Relaxed point defects in Ca5Al6O14 (Cmc21)

Each is one defect in a periodic cell, named by the atoms that it adds and removes. Nearby atoms may have rearranged, and its site needn't be the most stable one. Unless it was free, the lattice is the bulk crystal's, which may come from another functional.

One interstitial Ca atom (Al24Ca21O56, charge +2), loosely relaxed in r2SCAN:
101
Lattice="0 -10.9775 0 11.2647 0 0 5.6324 -5.4888 10.2839" pbc="T T T"
Ca 5.615 -5.207 0.013
Ca 1.614 -7.566 0.377
Ca 9.643 -7.556 0.381
Ca 4.02 -1.952 0.428
Ca 7.211 -1.941 0.435
Ca 11.24 -3.036 0.666
O 5.619 -11.036 1.101
O 11.241 -5.292 1.137
O 11.261 -8.773 1.336
O 5.614 -3.271 1.338
O 2.565 -11.212 1.612
O 8.658 -11.217 1.617
O 3.088 -5.702 1.584
O 8.147 -5.701 1.577
O 2.2 -3.013 1.618
O 9.023 -3.012 1.628
O 3.217 -8.484 1.683
O 8.033 -8.478 1.68
O 5.619 -6.836 1.779
O 11.246 -1.235 1.934
Al 4.009 -7.045 2.381
Al 7.231 -7.044 2.379
Al 1.658 -1.484 2.468
Al 9.571 -1.483 2.474
Al 2.769 -9.837 2.726
Al 8.47 -9.834 2.724
Al 8.415 -4.353 2.713
Al 2.81 -4.348 2.71
Al 5.624 -10.934 2.844
Al 11.245 -5.454 2.883
Al 11.254 -8.766 3.083
Al 5.616 -3.246 3.073
O 5.633 -12.544 3.591
O 4.197 -10.254 3.648
O 11.245 -7.077 3.569
O 7.04 -10.238 3.651
O 9.818 -4.768 3.671
O 12.673 -4.767 3.668
O 7.062 -3.977 3.744
O 4.15 -3.942 3.747
O 9.832 -9.536 3.766
O 12.682 -9.518 3.778
O 3.817 -7.092 4.11
O 7.421 -7.099 4.109
O 9.425 -12.611 4.175
O 13.078 -12.606 4.168
Ca 3.877 -12.155 5.05
Ca 7.372 -12.135 5.061
Ca 11.262 -11.225 5.138
Ca 9.462 -6.651 5.067
Ca 13.033 -6.657 5.062
Ca 5.617 -5.747 5.11
Ca 4.017 -8.986 5.546
Ca 7.205 -8.978 5.552
Ca 9.682 -3.507 5.596
Ca 12.835 -3.512 5.595
O 5.613 -10.873 6.266
O 11.258 -5.412 6.26
O 11.26 -13.114 6.531
O 5.609 -7.662 6.477
O 8.052 -13.461 6.816
O 14.46 -13.464 6.819
O 8.71 -10.702 6.763
O 13.772 -10.708 6.758
O 11.244 -9.504 6.768
O 14.371 -5.255 6.76
O 8.151 -5.246 6.753
O 8.784 -7.943 6.854
O 13.706 -7.948 6.851
O 5.624 -4.103 6.912
Al 7.24 -14.882 7.501
Al 15.275 -14.885 7.506
Al 9.667 -9.353 7.464
Al 12.821 -9.355 7.463
Al 8.52 -12.102 7.818
Al 13.982 -12.103 7.816
Al 8.35 -6.581 7.894
Al 14.153 -6.593 7.895
Al 5.621 -11.01 8
Al 11.254 -5.509 7.999
Al 5.621 -7.736 8.181
Al 11.253 -13.165 8.266
O 11.251 -14.86 8.743
O 7.046 -11.763 8.754
O 15.451 -11.744 8.753
O 5.64 -9.409 8.818
O 9.811 -6.188 8.8
O 12.697 -6.183 8.802
O 9.808 -12.414 8.965
O 12.702 -12.426 8.97
O 7.012 -6.995 8.995
O 15.478 -7.036 9.007
O 7.418 -14.865 9.246
O 9.605 -9.3 9.212
O 12.881 -9.301 9.211
O 15.105 -14.866 9.251
Ca 7.78 -10.087 10.062
Ca 14.706 -10.076 10.062
Ca 5.634 -16.097 10.207
Ca 9.505 -15.288 10.189
Ca 13.01 -15.276 10.182

One interstitial Al atom (Al25Ca20O56, charge +3), loosely relaxed in r2SCAN:
101
Lattice="0 -10.9775 0 11.2647 0 0 5.6324 -5.4888 10.2839" pbc="T T T"
Ca 5.72 -5.252 0.048
Ca 1.649 -7.575 0.359
Ca 9.656 -7.38 0.374
Ca 4.124 -2.05 0.421
Ca 7.269 -1.911 0.441
O 5.713 -11.11 1.117
O 11.057 -5.446 1.171
O 11.274 -8.779 1.26
O 2.652 -11.287 1.541
O 8.041 -5.728 1.516
O 5.779 -3.373 1.454
O 8.807 -11.203 1.628
O 3.234 -8.568 1.671
O 8.096 -8.476 1.732
O 2.972 -5.795 1.667
O 2.457 -3.043 1.662
O 8.914 -2.974 1.687
O 11.342 -1.358 1.757
O 5.593 -6.891 1.876
Al 1.691 -1.593 2.341
Al 3.953 -7.115 2.383
Al 7.23 -7.086 2.354
Al 9.744 -1.547 2.382
Al 8.324 -4.347 2.509
Al 2.841 -9.96 2.688
Al 8.593 -9.846 2.733
Al 2.788 -4.393 2.729
Al 5.728 -10.999 2.86
Al 11.142 -5.497 2.902
Al 11.379 -8.795 2.969
Al 5.616 -3.326 3.165
O 11.4 -7.116 3.55
O 4.28 -10.32 3.639
O 5.791 -12.627 3.658
O 7.137 -10.235 3.658
O 12.748 -9.589 3.734
O 12.54 -4.662 3.654
O 9.942 -9.443 3.803
O 9.522 -4.983 3.778
O 4.13 -4.025 3.835
O 7.065 -4.247 3.85
O 9.611 -12.637 4.123
O 13.17 -12.586 4.084
O 3.739 -7.152 4.114
O 7.519 -7.012 4.154
Al 8.03 -5.483 4.738
Ca 13.084 -6.516 5.026
Ca 3.987 -12.185 5.053
Ca 7.579 -12.062 5.063
Ca 11.484 -11.213 5.118
Ca 5.041 -5.737 5.315
Ca 10.247 -7.633 5.414
Ca 3.854 -9.043 5.537
Ca 12.995 -3.38 5.533
Ca 7.043 -9.005 5.616
Ca 9.924 -3.395 5.584
O 5.615 -10.881 6.228
O 11.235 -5.551 6.238
O 11.423 -13.081 6.538
O 5.442 -7.66 6.46
O 8.069 -5.252 6.487
O 13.575 -10.677 6.73
O 14.442 -5.221 6.748
O 8.179 -13.477 6.778
O 8.685 -10.738 6.785
O 11.107 -9.287 6.846
O 13.572 -7.888 6.792
O 5.617 -3.975 6.842
O 14.494 -13.369 6.872
O 8.643 -8.01 6.912
Al 7.227 -14.804 7.451
Al 12.743 -9.285 7.517
Al 15.296 -14.791 7.559
Al 9.522 -9.418 7.626
Al 8.302 -6.544 7.815
Al 8.524 -12.116 7.884
Al 13.948 -11.993 7.865
Al 14.112 -6.589 7.873
Al 5.647 -10.988 7.967
Al 11.253 -5.519 7.984
Al 5.574 -7.693 8.196
Al 11.298 -13.177 8.277
O 11.232 -14.879 8.701
O 15.416 -11.548 8.738
O 5.777 -9.365 8.694
O 9.771 -6.201 8.705
O 7.028 -11.778 8.767
O 6.89 -6.716 8.791
O 12.689 -6.151 8.794
O 12.727 -12.48 9.032
O 9.864 -12.421 8.953
O 15.356 -7.132 8.981
O 7.501 -14.872 9.153
O 12.962 -9.3 9.238
O 15.125 -14.84 9.272
O 9.462 -9.394 9.345
Ca 15.138 -9.61 10.028
Ca 9.496 -15.36 10.179
Ca 13.051 -15.225 10.176
Ca 7.393 -9.901 10.249
Ca 16.877 -16.203 10.252

One interstitial Al atom (Al25Ca20O56, charge +2, atomic moments summing to 0.4 μB), loosely relaxed in r2SCAN:
101
Lattice="0 -10.9775 0 11.2647 0 0 5.6324 -5.4888 10.2839" pbc="T T T"
Ca 5.705 -5.23 0.012
Ca 1.571 -7.536 0.398
Ca 9.625 -7.389 0.388
Ca 4.125 -2.025 0.42
Ca 7.267 -1.928 0.434
O 5.699 -11.124 1.121
O 11.119 -5.53 1.144
O 11.219 -8.791 1.296
O 2.632 -11.291 1.538
O 8.015 -5.709 1.508
O 5.78 -3.367 1.458
O 8.81 -11.173 1.632
O 5.539 -6.98 1.638
O 3.164 -8.571 1.677
O 2.982 -5.786 1.657
O 2.477 -3.034 1.657
O 8.897 -2.967 1.676
O 8.071 -8.451 1.755
O 11.329 -1.38 1.751
Al 3.959 -7.129 2.332
Al 7.125 -7.061 2.289
Al 1.678 -1.604 2.342
Al 9.725 -1.543 2.376
Al 8.341 -4.347 2.543
Al 2.813 -9.971 2.693
Al 2.838 -4.379 2.721
Al 8.587 -9.82 2.752
Al 5.717 -11.01 2.865
Al 11.192 -5.507 2.886
Al 11.358 -8.787 3.008
Al 5.69 -3.347 3.185
O 4.258 -10.341 3.633
O 11.489 -7.113 3.571
O 12.592 -4.659 3.629
O 5.792 -12.631 3.666
O 7.123 -10.235 3.656
O 12.713 -9.639 3.738
O 9.621 -4.926 3.672
O 9.913 -9.407 3.844
O 4.187 -4.046 3.821
O 7.154 -4.228 3.892
O 9.587 -12.599 4.117
O 13.148 -12.613 4.086
O 3.829 -7.169 4.074
O 7.096 -6.929 4.068
Al 8.194 -5.743 4.757
Ca 3.966 -12.221 5.046
Ca 13.201 -6.475 4.995
Ca 7.55 -12.044 5.083
Ca 11.442 -11.234 5.121
Ca 5.198 -5.743 5.282
Ca 3.91 -9.053 5.539
Ca 10.439 -7.567 5.546
Ca 9.84 -3.405 5.539
Ca 7.095 -8.923 5.563
Ca 12.911 -3.416 5.557
O 5.608 -10.866 6.231
O 11.368 -5.434 6.261
O 11.35 -13.099 6.538
O 5.464 -7.671 6.495
O 7.967 -5.25 6.532
O 13.625 -10.677 6.715
O 14.472 -5.242 6.736
O 8.152 -13.474 6.788
O 8.681 -10.751 6.792
O 13.571 -7.89 6.773
O 5.583 -3.906 6.836
O 14.437 -13.387 6.865
O 11.134 -9.382 6.904
O 8.68 -8.03 6.944
Al 7.191 -14.803 7.45
Al 15.269 -14.795 7.549
Al 12.781 -9.305 7.515
Al 9.527 -9.443 7.636
Al 8.301 -6.541 7.801
Al 8.509 -12.126 7.89
Al 13.955 -11.996 7.856
Al 14.119 -6.592 7.865
Al 5.645 -10.981 7.97
Al 11.283 -5.465 8.001
Al 5.588 -7.7 8.227
Al 11.28 -13.164 8.282
O 15.421 -11.574 8.738
O 5.751 -9.373 8.732
O 9.785 -6.162 8.676
O 11.254 -14.851 8.764
O 7.023 -11.765 8.773
O 6.926 -6.759 8.838
O 12.704 -6.145 8.802
O 9.843 -12.422 8.959
O 12.703 -12.422 9
O 15.367 -7.11 8.983
O 7.44 -14.844 9.167
O 12.999 -9.289 9.235
O 15.098 -14.835 9.269
O 9.478 -9.396 9.358
Ca 15.135 -9.648 10.058
Ca 9.455 -15.321 10.168
Ca 13.047 -15.246 10.224
Ca 7.408 -9.896 10.249
Ca 16.867 -16.199 10.259

O in place of one Ca atom (Al24Ca19O57, charge -2), loosely relaxed in r2SCAN:
100
Lattice="0 -10.9775 0 11.2647 0 0 5.6324 -5.4888 10.2839" pbc="T T T"
Ca 11.24 -10.734 0.031
Ca 4.081 -2.01 0.431
Ca 7.29 -1.973 0.399
Ca 1.597 -7.478 0.466
Ca 9.734 -7.462 0.524
O 5.641 -11.035 1.137
O 11.262 -5.596 1.112
O 11.344 -8.869 1.391
O 3.202 -5.717 1.436
O 5.689 -3.291 1.358
O 5.698 -7.009 1.51
O 2.566 -11.287 1.589
O 8.763 -11.265 1.61
O 8.172 -5.752 1.611
O 3.237 -8.539 1.688
O 8.116 -8.538 1.746
O 2.523 -3.06 1.709
O 8.855 -3.044 1.703
O 11.304 -1.469 1.776
Al 4.094 -7.07 2.222
Al 7.238 -7.103 2.349
Al 1.661 -1.669 2.398
Al 9.684 -1.625 2.394
Al 2.762 -9.929 2.695
Al 2.907 -4.515 2.745
Al 8.388 -4.406 2.74
Al 8.562 -9.925 2.756
Al 5.631 -10.949 2.88
Al 11.263 -5.505 2.88
Al 11.32 -8.789 3.14
Al 5.625 -3.263 3.095
O 11.119 -7.12 3.52
O 12.631 -4.669 3.535
O 5.589 -12.561 3.625
O 7.088 -10.289 3.66
O 4.212 -10.216 3.663
O 9.817 -4.792 3.665
O 9.924 -9.639 3.801
O 12.752 -9.564 3.818
O 4.255 -4.095 3.785
O 7.076 -3.973 3.818
O 4.687 -7.103 3.926
O 3.175 -6.761 3.88
O 9.488 -12.618 4.124
O 13.093 -12.596 4.124
O 7.418 -7.094 4.096
Ca 7.407 -12.168 5.063
Ca 3.816 -12.052 5.127
Ca 9.56 -6.69 5.076
Ca 11.358 -11.294 5.152
Ca 3.559 -8.557 5.279
Ca 5.855 -5.61 5.265
Ca 6.985 -8.965 5.567
Ca 12.908 -3.783 5.596
Ca 9.705 -3.487 5.557
O 5.674 -11.031 6.288
O 11.051 -5.263 6.316
O 11.323 -13.198 6.505
O 5.419 -7.638 6.509
O 8.613 -10.695 6.746
O 7.993 -5.246 6.73
O 13.698 -10.727 6.757
O 8.705 -7.95 6.827
O 8.099 -13.441 6.867
O 14.439 -13.417 6.869
O 13.53 -7.936 6.911
O 14.369 -5.141 6.898
O 11.171 -9.629 6.962
O 5.621 -3.933 6.977
Al 9.547 -9.371 7.501
Al 12.795 -9.381 7.541
Al 7.24 -14.823 7.569
Al 15.276 -14.791 7.609
Al 14.019 -6.561 7.836
Al 13.965 -12.061 7.886
Al 8.479 -12.039 7.874
Al 8.26 -6.582 7.863
Al 5.606 -11.018 8.015
Al 11.162 -5.47 8.017
Al 11.247 -13.188 8.235
Al 5.468 -7.711 8.239
O 11.188 -14.85 8.815
O 7.037 -11.703 8.832
O 15.424 -11.683 8.814
O 5.608 -9.393 8.753
O 9.716 -6.185 8.786
O 12.592 -6.151 8.813
O 9.845 -12.359 8.901
O 6.894 -6.901 8.908
O 12.67 -12.469 8.975
O 15.297 -7.017 8.997
O 9.398 -9.29 9.241
O 7.435 -14.825 9.295
O 12.994 -9.393 9.283
O 15.136 -14.779 9.352
Ca 9.462 -15.336 10.223
Ca 13.02 -15.221 10.201
Ca 11.21 -10.703 10.227
Ca 7.388 -9.8 10.232
Ca 15.068 -9.821 10.182

O in place of one Ca atom (Al24Ca19O57, charge -4), loosely relaxed in r2SCAN:
100
Lattice="0 -10.9775 0 11.2647 0 0 5.6324 -5.4888 10.2839" pbc="T T T"
Ca 3.921 -9.805 0.01
Ca 5.594 -5.268 0.014
Ca 0.455 -10.795 0.168
Ca 7.187 -2.039 0.406
Ca 1.685 -7.499 0.508
Ca 9.755 -7.46 0.463
Ca 3.882 -1.956 0.501
O 5.68 -11.174 1.1
O 2.561 -11.171 1.292
O 11.365 -5.446 1.273
O 11.33 -8.799 1.351
O 5.57 -3.311 1.4
O 5.712 -7.255 1.499
O 3.394 -5.822 1.505
O 8.109 -5.794 1.521
O 8.661 -11.297 1.625
O 8.199 -8.565 1.701
O 11.235 -1.483 1.742
O 3.146 -8.607 1.813
O 8.795 -3.09 1.75
O 2.43 -3.206 1.851
Al 4.167 -7.266 2.292
Al 7.257 -7.179 2.276
Al 9.618 -1.635 2.384
Al 8.343 -4.513 2.723
Al 12.514 -2.174 2.736
Al 5.666 -11.052 2.831
Al 2.637 -10.297 2.833
Al 8.535 -9.939 2.767
Al 3.05 -4.621 2.763
Al 11.258 -8.733 3.085
Al 11.385 -5.268 3.095
Al 5.644 -3.264 3.142
O 4.267 -10.306 3.597
O 7.028 -10.226 3.616
O 11.195 -7.082 3.624
O 5.721 -12.589 3.7
O 13.111 -5.383 3.734
O 9.672 -4.996 3.707
O 11.662 -3.405 3.694
O 13.275 -11.982 3.815
O 9.899 -9.589 3.781
O 12.693 -9.416 3.82
O 7.014 -4.135 3.769
O 4.253 -4.033 3.879
O 4.258 -7.166 4.017
O 7.266 -7.154 4.007
O 9.441 -12.491 4.112
Ca 13.365 -7.354 4.778
Ca 5.698 -8.788 4.968
Ca 9.334 -6.857 4.999
Ca 3.879 -11.96 5.175
Ca 7.517 -11.908 5.185
Ca 11.335 -11.188 5.221
Ca 5.711 -5.634 5.219
Ca 9.895 -3.441 5.381
Ca 12.965 -3.909 5.608
O 5.683 -10.996 6.304
O 11.269 -5.38 6.294
O 11.45 -13.184 6.528
O 5.679 -7.39 6.643
O 8.223 -13.473 6.812
O 14.51 -13.496 6.828
O 8.932 -10.853 6.801
O 13.677 -10.878 6.802
O 8.123 -5.303 6.758
O 14.553 -5.268 6.845
O 8.849 -7.995 6.878
O 13.767 -8.029 6.868
O 5.734 -3.931 6.946
O 11.301 -9.529 6.952
Al 7.37 -14.859 7.508
Al 9.649 -9.401 7.521
Al 12.949 -9.43 7.525
Al 15.391 -14.854 7.574
Al 8.622 -12.151 7.919
Al 14.04 -12.173 7.912
Al 14.237 -6.674 7.858
Al 8.385 -6.645 7.872
Al 5.698 -11.015 8.022
Al 11.284 -5.56 8.013
Al 11.364 -13.278 8.26
Al 5.667 -7.723 8.306
O 11.335 -14.943 8.805
O 7.14 -11.732 8.816
O 15.505 -11.686 8.809
O 5.715 -9.42 8.785
O 9.842 -6.227 8.81
O 12.759 -6.237 8.767
O 12.783 -12.586 9.039
O 9.948 -12.513 8.987
O 15.447 -7.128 9.065
O 7.122 -7.024 9.052
O 7.551 -14.78 9.245
O 15.185 -14.771 9.295
O 9.484 -9.396 9.279
O 13.067 -9.417 9.283
Ca 13.17 -15.331 10.177
Ca 7.45 -9.841 10.244
Ca 15.165 -9.751 10.197

O in place of one Ca atom (Al24Ca19O57, charge -1, atomic moments summing to 0.9 μB), loosely relaxed in r2SCAN:
100
Lattice="0 -10.9775 0 11.2647 0 0 5.6324 -5.4888 10.2839" pbc="T T T"
Ca 11.211 -10.73 0.004
Ca 1.553 -7.47 0.443
Ca 4.086 -1.99 0.416
Ca 7.28 -1.968 0.387
Ca 9.711 -7.464 0.496
O 5.637 -11.056 1.131
O 11.276 -5.564 1.107
O 11.298 -8.858 1.372
O 5.686 -3.293 1.352
O 3.138 -5.728 1.53
O 2.577 -11.266 1.582
O 8.753 -11.25 1.59
O 5.713 -6.942 1.635
O 8.199 -5.744 1.617
O 3.212 -8.525 1.683
O 8.098 -8.532 1.735
O 2.499 -3.021 1.675
O 8.851 -3.03 1.694
O 11.291 -1.438 1.767
Al 4.083 -7.073 2.117
Al 7.288 -7.085 2.376
Al 1.645 -1.625 2.378
Al 9.673 -1.607 2.381
Al 2.748 -9.918 2.707
Al 8.548 -9.92 2.745
Al 2.895 -4.409 2.713
Al 8.415 -4.391 2.742
Al 5.623 -10.968 2.872
Al 11.302 -5.502 2.878
Al 11.29 -8.788 3.123
Al 5.651 -3.281 3.088
O 11.151 -7.115 3.514
O 5.584 -12.58 3.635
O 12.69 -4.71 3.566
O 7.074 -10.293 3.651
O 4.204 -10.227 3.656
O 9.856 -4.768 3.655
O 9.876 -9.591 3.819
O 12.689 -9.63 3.782
O 4.278 -4.148 3.756
O 7.095 -3.984 3.823
O 4.193 -7.136 3.946
O 9.467 -12.594 4.113
O 13.08 -12.639 4.108
O 7.405 -7.081 4.119
O 2.84 -7.195 4.176
Ca 7.403 -12.153 5.064
Ca 3.795 -12.145 5.08
Ca 11.328 -11.282 5.144
Ca 9.61 -6.671 5.078
Ca 5.852 -5.625 5.275
Ca 3.849 -8.954 5.611
Ca 7.14 -8.96 5.558
Ca 12.859 -3.768 5.61
Ca 9.688 -3.468 5.557
O 5.587 -10.892 6.259
O 11.058 -5.252 6.315
O 11.287 -13.171 6.516
O 5.536 -7.639 6.49
O 7.993 -5.237 6.737
O 8.636 -10.683 6.753
O 13.748 -10.715 6.75
O 8.776 -7.934 6.835
O 14.395 -5.14 6.819
O 8.083 -13.418 6.862
O 14.412 -13.42 6.855
O 13.656 -7.98 6.92
O 5.619 -3.908 6.935
O 11.208 -9.632 6.966
Al 9.589 -9.368 7.516
Al 12.825 -9.371 7.545
Al 7.231 -14.811 7.556
Al 15.272 -14.792 7.578
Al 14.063 -6.545 7.791
Al 13.962 -12.062 7.881
Al 8.489 -12.032 7.883
Al 8.296 -6.57 7.861
Al 5.59 -10.985 7.998
Al 11.19 -5.457 8.015
Al 11.237 -13.179 8.249
Al 5.523 -7.68 8.233
O 5.566 -9.368 8.745
O 11.215 -14.843 8.83
O 7.025 -11.671 8.801
O 15.428 -11.685 8.799
O 9.747 -6.171 8.785
O 12.63 -6.16 8.776
O 6.966 -6.943 8.932
O 15.377 -6.907 8.944
O 9.822 -12.384 8.951
O 12.649 -12.417 8.97
O 7.403 -14.816 9.285
O 15.116 -14.764 9.316
O 13.018 -9.375 9.287
O 9.424 -9.313 9.256
Ca 9.435 -15.33 10.197
Ca 13.042 -15.261 10.193
Ca 11.267 -10.669 10.21
Ca 7.364 -9.754 10.189
Ca 15.075 -9.833 10.198

O in place of one Ca atom (Al24Ca19O57, charge -3, atomic moments summing to 0.9 μB), loosely relaxed in r2SCAN:
100
Lattice="0 -10.9775 0 11.2647 0 0 5.6324 -5.4888 10.2839" pbc="T T T"
Ca 3.884 -9.921 0.015
Ca 0.236 -10.769 0.064
Ca 3.993 -2.043 0.44
Ca 7.232 -2.042 0.416
Ca 1.683 -7.558 0.47
Ca 9.742 -7.452 0.47
O 5.668 -11.209 1.107
O 11.311 -5.476 1.215
O 11.311 -8.82 1.349
O 5.628 -3.352 1.401
O 2.481 -11.365 1.471
O 5.665 -7.19 1.526
O 3.245 -5.875 1.548
O 8.11 -5.785 1.546
O 8.68 -11.29 1.658
O 8.164 -8.55 1.697
O 11.236 -1.436 1.717
O 3.155 -8.692 1.787
O 2.507 -3.172 1.783
O 8.824 -3.081 1.752
Al 4.108 -7.289 2.294
Al 7.223 -7.16 2.279
Al 9.648 -1.634 2.399
Al 1.51 -1.835 2.47
Al 3.029 -4.581 2.741
Al 8.351 -4.489 2.73
Al 5.676 -11.07 2.84
Al 8.525 -9.91 2.771
Al 2.658 -10.253 2.898
Al 11.315 -5.329 2.998
Al 11.264 -8.741 3.082
Al 5.662 -3.28 3.146
O 11.773 -3.307 3.517
O 4.294 -10.302 3.615
O 7.033 -10.236 3.625
O 11.199 -7.072 3.583
O 5.727 -12.605 3.707
O 12.978 -5.163 3.734
O 9.706 -4.953 3.712
O 9.885 -9.555 3.793
O 12.708 -9.352 3.846
O 7.036 -4.127 3.8
O 13.284 -11.939 3.915
O 4.259 -4.061 3.853
O 4.149 -7.155 4.02
O 7.231 -7.156 4.01
O 9.528 -12.584 4.137
Ca 13.281 -7.235 4.841
Ca 5.666 -8.794 4.969
Ca 9.3 -6.905 4.962
Ca 3.909 -11.951 5.206
Ca 7.549 -11.92 5.177
Ca 5.668 -5.642 5.202
Ca 11.354 -11.224 5.253
Ca 9.825 -3.53 5.503
Ca 12.959 -3.812 5.656
O 5.712 -11.001 6.305
O 11.315 -5.376 6.295
O 11.43 -13.229 6.552
O 5.659 -7.383 6.631
O 8.203 -13.48 6.843
O 8.951 -10.867 6.79
O 13.676 -10.881 6.814
O 8.186 -5.28 6.751
O 14.522 -5.254 6.83
O 14.52 -13.492 6.859
O 11.311 -9.52 6.948
O 8.846 -8.004 6.863
O 13.772 -8.015 6.87
O 5.73 -3.974 6.952
Al 7.36 -14.881 7.522
Al 9.658 -9.408 7.508
Al 12.957 -9.421 7.519
Al 15.391 -14.866 7.58
Al 14.038 -12.163 7.93
Al 8.625 -12.145 7.924
Al 14.25 -6.664 7.859
Al 8.395 -6.647 7.856
Al 5.706 -11.017 8.021
Al 11.304 -5.574 8.016
Al 11.35 -13.298 8.29
Al 5.681 -7.719 8.292
O 11.305 -14.964 8.833
O 7.142 -11.74 8.82
O 15.51 -11.687 8.813
O 5.726 -9.416 8.776
O 9.862 -6.263 8.795
O 12.777 -6.235 8.783
O 9.941 -12.515 9
O 7.123 -6.993 9.03
O 12.782 -12.605 9.055
O 15.474 -7.09 9.065
O 7.528 -14.849 9.264
O 15.214 -14.826 9.311
O 9.5 -9.419 9.27
O 13.086 -9.416 9.28
Ca 13.16 -15.334 10.185
Ca 7.458 -9.867 10.233
Ca 15.184 -9.745 10.192
Ca 11.292 -10.768 10.27

O in place of one Ca atom (Al24Ca19O57, charge +1, atomic moments summing to 0.9 μB), loosely relaxed in r2SCAN:
100
Lattice="0 -10.9775 0 11.2647 0 0 5.6324 -5.4888 10.2839" pbc="T T T"
Ca 5.562 -5.231 0.019
Ca 1.801 -4.692 0.038
O 1.113 -8.397 0.098
Ca 9.961 -7.409 0.32
Ca 3.969 -2.043 0.396
Ca 7.18 -1.916 0.449
O 5.697 -10.938 1.107
O 11.098 -5.4 1.135
O 11.527 -9.022 1.185
O 5.592 -3.285 1.374
O 8.818 -11.255 1.522
O 2.592 -11.259 1.631
O 8.279 -8.478 1.645
O 8.18 -5.737 1.574
O 3.35 -8.549 1.744
O 5.723 -7.027 1.749
O 3.366 -5.61 1.66
O 2.388 -3.044 1.673
O 8.771 -3.016 1.732
O 11.253 -1.472 1.795
Al 4.07 -7.075 2.359
Al 7.358 -7.127 2.351
Al 1.619 -1.607 2.365
Al 9.639 -1.63 2.42
Al 8.646 -9.892 2.641
Al 2.894 -9.917 2.736
Al 8.374 -4.414 2.736
Al 5.759 -10.92 2.848
Al 2.94 -4.316 2.765
Al 11.253 -5.41 2.855
Al 11.51 -8.743 3.047
Al 5.665 -3.24 3.109
O 10.117 -9.639 3.541
O 11.293 -7.081 3.485
O 5.819 -12.536 3.583
O 7.214 -10.222 3.612
O 12.723 -4.776 3.625
O 4.316 -10.31 3.675
O 9.815 -4.787 3.694
O 12.9 -9.403 3.839
O 7.008 -4.139 3.794
O 4.173 -3.79 3.897
O 13.07 -12.575 4.105
O 7.501 -7.152 4.097
O 3.899 -7.047 4.107
O 9.473 -12.611 4.151
Ca 3.945 -12.269 4.989
Ca 13.093 -6.645 4.999
Ca 7.48 -12.062 5.113
Ca 11.332 -11.244 5.135
Ca 9.542 -6.693 5.054
Ca 5.619 -5.756 5.131
Ca 12.858 -3.479 5.549
Ca 3.945 -9.035 5.564
Ca 7.145 -8.966 5.563
Ca 9.667 -3.5 5.617
O 5.583 -10.873 6.232
O 11.232 -5.437 6.252
O 11.277 -13.142 6.483
O 5.554 -7.67 6.481
O 13.681 -10.695 6.728
O 14.34 -5.225 6.742
O 14.44 -13.415 6.842
O 8.651 -10.698 6.753
O 13.612 -7.929 6.814
O 8.065 -13.434 6.919
O 11.17 -9.504 6.86
O 8.752 -7.913 6.851
O 8.141 -5.135 6.855
O 5.579 -4.019 6.866
Al 15.238 -14.851 7.507
Al 7.148 -14.803 7.495
Al 9.566 -9.361 7.516
Al 12.78 -9.347 7.495
Al 13.968 -12.032 7.847
Al 8.476 -12.033 7.93
Al 14.085 -6.585 7.853
Al 8.327 -6.548 7.889
Al 5.62 -10.971 7.977
Al 11.221 -5.496 7.999
Al 11.248 -13.156 8.218
Al 5.609 -7.729 8.212
O 11.188 -14.846 8.718
O 6.976 -11.761 8.753
O 15.405 -11.59 8.757
O 5.716 -9.38 8.764
O 9.785 -6.181 8.816
O 12.67 -6.142 8.799
O 9.868 -12.349 8.922
O 15.379 -7.08 8.938
O 6.923 -6.78 8.895
O 12.687 -12.471 8.954
O 15.13 -14.857 9.248
O 12.948 -9.311 9.242
O 9.407 -9.363 9.255
O 7.136 -14.951 9.435
Ca 13.025 -15.133 10.132
Ca 15.09 -9.687 10.139
Ca 9.497 -15.242 10.237
Ca 16.561 -5.515 10.268
